Relaxed surfaces of Gd2SiO5 (P21/c)

Miller indices refer to the conventional cell with roughly a = 9.1 Å, b = 7.0 Å, c = 6.7 Å, beta = 107.5°. A slab's termination, or an adsorbate's site, needn't be the most stable one. Unless it was free, the lattice is the bulk crystal's, which may come from another functional.

A (010) slab (16 Gd, 40 O and 8 Si atoms), relaxed in r2SCAN:
64
Lattice="6.7487 0 0 2.7394 8.7181 0 0 0 29.7357" pbc="T T F"
O 5.977 4.976 7.808
O 5.999 7.676 8.597
O 0.476 1.031 8.723
Gd 5.147 0.266 8.846
Gd 7.055 3.303 8.92
Si 5.806 6.089 8.935
O 4.991 2.501 9.111
O 2.54 3.464 9.39
O 4.424 6.112 9.898
O 6.934 5.617 10.044
Si 3.76 2.698 10.151
Gd 4.307 8.482 10.206
O 8.811 7.736 10.392
O 3.559 1.093 10.55
Gd 2.348 5.376 10.781
O 7.334 3.523 11.274
O 4.078 3.59 11.464
O 0.349 0.956 12.099
Gd 5.654 5.376 12.077
O 5.45 7.694 12.194
Gd 7.597 8.497 12.254
Si 7.219 2.528 12.519
O 7.729 6.146 12.697
O 3.427 5.588 12.866
O 6.025 3.064 13.469
O 1.74 2.565 13.564
Si 2.207 6.14 13.792
Gd 1.833 0.205 13.913
O 4.012 0.994 13.954
Gd 3.839 3.334 14.14
O 9.1 7.731 14.132
O 5.411 5.174 14.686
O 2.036 5.174 15.05
Gd 7.213 3.334 15.596
O 5.726 7.731 15.604
Gd 5.207 0.205 15.822
O 0.638 0.994 15.781
Si 5.581 6.14 15.944
O 5.115 2.565 16.171
O 2.651 3.064 16.267
O 6.801 5.588 16.87
O 4.355 6.146 17.039
Si 3.844 2.528 17.217
O 8.824 7.694 17.542
Gd 4.223 8.497 17.481
O 3.723 0.956 17.636
Gd 2.279 5.376 17.658
O 7.452 3.59 18.272
O 3.96 3.523 18.462
Gd 5.723 5.376 18.954
O 6.933 1.093 19.186
O 5.437 7.736 19.343
Gd 7.681 8.482 19.53
Si 7.135 2.698 19.585
O 3.56 5.617 19.692
O 7.798 6.112 19.838
O 5.915 3.464 20.345
O 1.617 2.501 20.624
Gd 3.681 3.303 20.815
Si 2.432 6.089 20.801
Gd 1.773 0.266 20.89
O 3.851 1.031 21.013
O 2.625 7.676 21.138
O 2.602 4.976 21.927

A (011) slab (24 Gd, 60 O and 12 Si atoms), relaxed in r2SCAN:
96
Lattice="9.1384 0 0 -2.023 9.5436 0 0 0 29.0374" pbc="T T F"
O 1.164 4.356 7.817
Gd 4.789 8.88 7.982
O 8.871 0.182 8.174
Gd 0.607 2.27 8.157
O 5.423 3.753 8.336
O 4.993 6.591 8.346
O 2.789 2.237 8.703
Gd 3.398 4.602 8.661
O 2.702 8.739 8.719
O 6.388 1.275 8.903
Gd -0.182 5.612 9.126
Si 6.392 2.859 9.205
O 7.972 3.41 9.184
O 0.114 7.968 9.325
O 2 6.254 9.502
Si 1.712 7.885 9.623
Si 5.421 6.683 9.921
O 5.208 8.319 10.175
Si 2.625 2.161 10.329
O 7.013 6.567 10.311
Gd -1.698 9.108 10.32
O 0.991 1.868 10.435
O 6.088 2.831 10.834
O 2.954 3.706 10.771
O 4.511 5.691 10.792
Gd 5.809 0.378 11.133
O 3.483 1.123 11.179
O 2.056 8.08 11.207
O 0.145 5.128 11.27
Gd 8.308 3.078 11.646
O 7.958 0.845 11.837
Gd 2.315 5.765 11.865
O -0.873 8.652 12.409
Gd 4.792 3.704 12.492
Gd -1.287 6.436 12.624
O 6.949 4.389 12.98
O 5.173 1.428 13.15
O 3.604 8.34 13.166
Gd 1.325 9.118 13.177
O 0.926 6.669 13.448
O 2.589 3.763 13.466
O 4.19 5.738 13.547
Gd 8.89 0.338 13.802
O 0.067 2.862 13.86
O 6.076 7.654 13.933
Si 4.477 7.282 13.968
O 1.957 1.149 14.11
Si 1.649 2.764 14.288
Si 5.465 1.58 14.748
O 5.157 3.195 14.927
O -0.985 6.233 15.103
Si 0.614 6.605 15.069
O 7.048 1.482 15.177
Gd 7.363 4.005 15.234
O 0.901 8.149 15.49
O 4.526 0.581 15.572
O 4.165 7.218 15.589
O 1.941 2.915 15.887
Gd 3.766 4.769 15.859
O 1.487 5.548 15.87
O -1.857 9.499 16.057
Gd 6.378 7.451 16.411
Gd 2.322 0.639 16.544
O 5.965 5.236 16.627
O 8.295 3.499 17.2
Gd 2.776 8.122 17.171
Gd 7.945 1.265 17.39
O 3.036 5.807 17.828
O 4.946 8.76 17.766
O 3.631 3.221 17.858
Gd 1.306 3.966 17.904
O 1.026 1.512 18.203
O 0.58 8.196 18.245
O 4.16 0.637 18.265
O 6.124 2.475 18.601
Si 4.489 2.182 18.707
Gd 6.789 4.779 18.716
O 7.217 7.32 18.725
O -0.118 5.568 18.861
Si -0.33 7.204 19.116
Si 3.379 6.002 19.413
O 3.09 7.633 19.534
O 4.977 5.919 19.711
Si 0.722 1.484 19.832
O 8.281 0.933 19.852
Gd 5.272 8.275 19.91
O 0.725 3.067 20.134
O 4.325 2.106 20.334
O 2.388 5.147 20.315
Gd 1.693 9.285 20.375
O 1.691 0.591 20.701
O 0.098 7.296 20.691
Gd 6.508 2.073 20.879
O 7.382 4.162 20.862
Gd 0.302 5.007 21.054
O 3.927 9.53 21.219

A (110) slab (16 Gd, 40 O and 8 Si atoms), relaxed in r2SCAN with the first 28 atoms held:
64
Lattice="6.7487 0 0 2.7394 11.2087 0 0 0 28.2332" pbc="T T F"
O 2.724 2.297 11.874
Gd 4.607 9.721 11.919
O 5.154 1.692 12.12
O 7.708 6.687 12.612
Gd 5.617 5.731 12.69
O 0.67 0.257 12.819
O 2.373 8.82 12.759
Si 3.927 2.404 12.96
O 7.522 3.763 13.169
O 3.39 6.32 13.151
Gd 7.981 10.832 13.292
O 4.148 3.93 13.376
Si 2.187 7.359 13.485
O 5.748 9.821 13.998
O 3.741 1.388 14.236
Si 7.301 3.85 14.749
Gd 1.507 0.377 14.941
O 5.34 7.279 14.857
O 6.098 4.889 15.082
O 1.966 7.446 15.064
Si 5.561 8.805 15.273
O 8.818 10.951 15.414
O 7.115 2.389 15.474
Gd 3.871 5.477 15.544
O 1.78 4.521 15.621
O 4.334 9.517 16.114
Gd 4.881 1.487 16.315
O 6.764 8.912 16.36
O 4.088 9.423 8.163
O 5.506 5.516 8.646
O 5.993 0.032 9.16
Si 3.378 10.393 9.226
Gd 4.224 7.269 9.286
O 5.216 2.804 9.515
Si 5.591 4.368 9.766
O 1.726 0.232 10.013
Gd 4.124 0.912 10.004
O 2.303 6.582 10.082
O 3.049 9.247 10.386
O 7.04 4.258 10.607
Gd 7.776 8.216 10.825
O 4.514 4.955 10.899
O 5.514 7.716 11.111
Gd 0.516 1.97 11.279
O 6.826 10.322 11.385
Gd 2.344 4.906 11.575
Gd 7.143 6.301 16.659
O 2.664 0.885 16.849
Gd 8.971 9.235 16.949
O 3.974 3.495 17.122
O 4.973 6.258 17.334
Gd 1.712 2.992 17.409
O 2.445 6.947 17.624
O 6.438 1.962 17.846
O 7.184 4.626 18.151
Gd 5.362 10.299 18.234
O 7.769 10.974 18.223
Si 3.894 6.843 18.466
O 4.262 8.409 18.716
Gd 5.263 3.941 18.948
Si 6.113 0.819 19.01
O 3.504 11.191 19.084
O 3.983 5.697 19.588
O 5.398 1.79 20.069
